Relaxed structures: Im-3m Nb(110) on Imma NiFe2O4(100) [spinel (110)]

6 cells of Nb(110) on 1 of NiFe2O4(100), with [1-1-1] along [010]; the film is strained by +2.8% and +2.1% in the plane and −3.7% along its normal. The learned potential PET-MAD placed the film on the substrate, for up to three pairs of terminations. DFT then relaxed up to 6 Å on each side of the interface, with the rest of the substrate held and the rest of the film rigid, and the same atoms of each slab alone.

The interface (32 Fe, 30 Nb, 16 Ni and 64 O atoms), relaxed in r2SCAN+rVV10:
142
Lattice="5.8651 0 0 0 8.24 0 0 0 48" pbc="T T F"
O 1.465 0.147 7.125
O 1.466 3.674 7.223
Fe 1.467 1.888 7.371
Ni 0.124 4.22 8.638
Ni 2.807 4.217 8.639
Fe 1.465 7.283 8.613
O 0.019 2.108 8.72
O 2.912 2.106 8.718
O 2.942 6.171 8.717
O 5.851 6.173 8.717
Fe 4.398 1.181 9.066
O 4.397 4.178 9.945
Fe 4.396 6.181 9.952
O 1.465 3.995 10.117
O 1.466 0.167 10.187
Fe 1.463 2.086 10.226
O 4.398 8.116 10.246
O 0.056 2.063 11.616
O 2.875 2.063 11.615
Fe 4.398 3.228 11.571
Fe 1.466 5.121 11.607
O 3.042 6.158 11.606
O 5.754 6.158 11.607
Ni 0.018 8.196 11.627
Ni 2.915 8.197 11.627
O 1.466 0.069 13.014
O 4.399 8.171 13.014
Fe 1.466 2.06 13.072
O 1.466 4.051 13.13
O 4.399 4.189 13.13
Fe 4.399 6.18 13.072
Fe 4.399 1.01 14.538
O 0.079 2.079 14.538
O 2.854 2.079 14.538
Ni 0 4.12 14.538
Ni 2.933 4.12 14.538
O 3.011 6.16 14.538
O 5.787 6.16 14.538
Fe 1.466 7.23 14.538
O 1.466 4.051 15.946
O 4.399 4.189 15.946
Fe 1.466 2.06 16.004
Fe 4.399 6.18 16.004
O 1.466 0.069 16.062
O 4.399 8.171 16.062
Ni 0 0 17.47
Ni 2.933 0 17.47
O 0.079 2.041 17.47
O 2.854 2.041 17.47
Fe 4.399 3.11 17.47
Fe 1.466 5.13 17.47
O 3.011 6.2 17.47
O 5.787 6.2 17.47
O 1.466 0.069 18.878
Fe 1.466 2.06 18.936
Fe 4.399 6.18 18.936
O 4.399 8.171 18.878
O 1.466 4.051 18.994
O 4.399 4.189 18.994
Fe 4.399 1.01 20.402
O 0.079 2.079 20.402
O 2.854 2.079 20.402
Ni 0 4.12 20.402
Ni 2.933 4.12 20.402
O 3.011 6.16 20.402
O 5.787 6.16 20.402
Fe 1.466 7.23 20.402
O 1.466 4.051 21.81
O 4.399 4.189 21.81
O 1.466 0.069 21.926
Fe 1.466 2.06 21.868
Fe 4.399 6.18 21.868
O 4.399 8.171 21.926
Ni 0 0 23.334
Ni 2.933 0 23.334
O 0.079 2.041 23.334
O 2.854 2.041 23.334
Fe 4.399 3.11 23.334
Fe 1.466 5.13 23.334
O 3.011 6.2 23.334
O 5.787 6.2 23.334
O 1.466 0.069 24.742
O 4.399 8.171 24.742
Fe 1.466 2.06 24.8
Fe 4.399 6.18 24.8
O 1.466 4.051 24.858
O 4.399 4.189 24.858
Fe 4.394 1.008 26.243
O 2.979 6.168 26.242
O 5.803 6.171 26.225
O 0.054 2.079 26.297
O 2.881 2.091 26.288
Ni 0.014 4.118 26.267
Ni 2.927 4.12 26.264
Fe 1.459 7.247 26.255
O 4.412 4.21 27.643
Fe 4.383 6.238 27.621
Fe 1.463 2.052 27.748
O 1.495 0.1 27.81
O 1.491 3.955 27.819
O 4.379 0.013 27.857
Fe 4.327 2.789 28.812
O 0.022 6.252 28.972
O 3.035 6.152 29.136
Ni 2.834 8.104 29.241
Ni 0.096 8.21 29.164
Fe 1.482 5.118 29.282
O 2.859 1.744 29.77
O 0.043 1.865 29.76
Fe 4.628 5.641 30.247
O 4.209 3.659 30.68
O 4.553 8.037 30.657
Nb 1.449 1.712 31.342
Nb 4.412 1.695 31.475
Nb 0.334 7.264 31.843
Nb 2.635 4.305 31.892
Nb 5.66 4.387 32.047
Nb 3.236 7.084 31.953
Nb 2.422 0.331 33.992
Nb 5.37 0.311 34.042
Nb 0.539 2.957 34.047
Nb 3.436 2.989 34.059
Nb 1.468 5.797 34.123
Nb 4.401 5.787 34.134
Nb 1.472 1.651 36.285
Nb 4.404 1.651 36.285
Nb 2.449 4.397 36.285
Nb 5.382 4.397 36.285
Nb 0.494 7.144 36.285
Nb 3.427 7.144 36.285
Nb 2.452 0.278 38.561
Nb 5.385 0.278 38.561
Nb 0.497 3.025 38.561
Nb 3.43 3.025 38.561
Nb 1.475 5.772 38.561
Nb 4.407 5.772 38.561
Nb 1.478 1.652 40.713
Nb 4.41 1.652 40.713
Nb 2.455 4.399 40.713
Nb 5.388 4.399 40.713
Nb 0.5 7.145 40.713
Nb 3.433 7.145 40.713

The slab of Imma NiFe2O4(100) [spinel (110)] alone (32 Fe, 16 Ni and 64 O atoms), relaxed in r2SCAN+rVV10:
112
Lattice="5.8651 0 0 0 8.24 0 0 0 38.4" pbc="T T F"
O 1.465 0.147 7.389
O 1.466 3.674 7.487
Fe 1.467 1.888 7.634
Ni 0.124 4.22 8.901
Ni 2.807 4.217 8.903
Fe 1.465 7.283 8.877
O 0.019 2.108 8.983
O 2.912 2.106 8.982
O 2.942 6.171 8.981
O 5.851 6.173 8.981
Fe 4.398 1.181 9.329
O 4.397 4.178 10.209
Fe 4.396 6.181 10.215
O 1.466 0.167 10.45
O 1.465 3.995 10.381
Fe 1.463 2.086 10.489
O 4.398 8.116 10.51
Fe 4.398 3.228 11.834
O 0.056 2.063 11.879
O 2.875 2.063 11.878
Fe 1.466 5.121 11.871
O 3.042 6.158 11.87
O 5.754 6.158 11.87
Ni 0.018 8.196 11.89
Ni 2.915 8.197 11.89
O 1.466 0.069 13.277
Fe 1.466 2.06 13.335
Fe 4.399 6.18 13.335
O 4.399 8.171 13.277
O 1.466 4.051 13.393
O 4.399 4.189 13.393
Fe 4.399 1.01 14.801
O 0.079 2.079 14.801
O 2.854 2.079 14.801
Ni 0 4.12 14.801
Ni 2.933 4.12 14.801
O 3.011 6.16 14.801
O 5.787 6.16 14.801
Fe 1.466 7.23 14.801
O 1.466 4.051 16.209
O 4.399 4.189 16.209
O 1.466 0.069 16.325
Fe 1.466 2.06 16.267
Fe 4.399 6.18 16.267
O 4.399 8.171 16.325
Ni 0 0 17.733
Ni 2.933 0 17.733
O 0.079 2.041 17.733
O 2.854 2.041 17.733
Fe 4.399 3.11 17.733
Fe 1.466 5.13 17.733
O 3.011 6.2 17.733
O 5.787 6.2 17.733
O 1.466 0.069 19.142
O 4.399 8.171 19.142
Fe 1.466 2.06 19.199
Fe 4.399 6.18 19.199
O 1.466 4.051 19.257
O 4.399 4.189 19.257
Fe 4.399 1.01 20.665
O 0.079 2.079 20.665
O 2.854 2.079 20.665
Ni 0 4.12 20.665
Ni 2.933 4.12 20.665
O 3.011 6.16 20.665
O 5.787 6.16 20.665
Fe 1.466 7.23 20.665
Fe 1.466 2.06 22.131
O 1.466 4.051 22.074
O 4.399 4.189 22.074
Fe 4.399 6.18 22.131
O 1.466 0.069 22.189
O 4.399 8.171 22.189
Ni 0 0 23.597
Ni 2.933 0 23.597
O 0.079 2.041 23.597
O 2.854 2.041 23.597
Fe 4.399 3.11 23.597
Fe 1.466 5.13 23.597
O 3.011 6.2 23.597
O 5.787 6.2 23.597
O 1.466 0.069 25.006
O 4.399 8.171 25.006
Fe 1.466 2.06 25.063
O 1.466 4.051 25.121
O 4.399 4.189 25.121
Fe 4.399 6.18 25.063
Fe 4.398 1.051 26.512
O 0.095 2.069 26.517
O 2.837 2.069 26.519
Ni 2.94 4.089 26.519
Ni 5.857 4.088 26.519
O 2.986 6.16 26.533
O 5.811 6.159 26.534
Fe 1.466 7.282 26.549
O 1.466 4.013 27.905
Fe 4.398 6.145 27.92
O 4.398 4.199 27.962
O 4.398 8.138 27.998
O 1.465 0.059 28.141
Fe 1.465 2.049 28.195
Fe 1.465 5.252 29.204
Ni 3.028 0.069 29.431
Ni 5.767 0.069 29.431
O 0.011 2.027 29.423
O 2.919 2.027 29.423
O 2.969 6.242 29.451
O 5.827 6.243 29.451
Fe 4.398 3.118 29.572
Fe 4.398 6.115 30.781
O 4.397 7.953 30.846
O 4.398 4.35 30.939

The strained slab of Im-3m Nb(110) alone (30 Nb atoms), relaxed in r2SCAN+rVV10:
30
Lattice="5.8651 0 0 0 8.24 0 0 0 22.4" pbc="T T F"
Nb 1.717 1.876 6.813
Nb 4.65 1.876 6.813
Nb 2.695 4.623 6.813
Nb 5.627 4.623 6.813
Nb 0.74 7.369 6.813
Nb 3.672 7.369 6.813
Nb 2.695 0.503 8.96
Nb 5.627 0.503 8.96
Nb 0.74 3.25 8.96
Nb 3.672 3.25 8.96
Nb 1.717 5.996 8.96
Nb 4.65 5.996 8.96
Nb 1.717 1.876 11.198
Nb 4.649 1.876 11.198
Nb 2.694 4.623 11.198
Nb 5.627 4.623 11.198
Nb 0.739 7.369 11.198
Nb 3.672 7.369 11.198
Nb 2.697 0.504 13.474
Nb 5.63 0.504 13.474
Nb 0.742 3.251 13.474
Nb 3.675 3.251 13.474
Nb 1.72 5.997 13.474
Nb 4.652 5.997 13.474
Nb 1.722 1.877 15.626
Nb 4.655 1.877 15.626
Nb 2.7 4.624 15.626
Nb 5.633 4.624 15.626
Nb 0.745 7.371 15.626
Nb 3.678 7.371 15.626
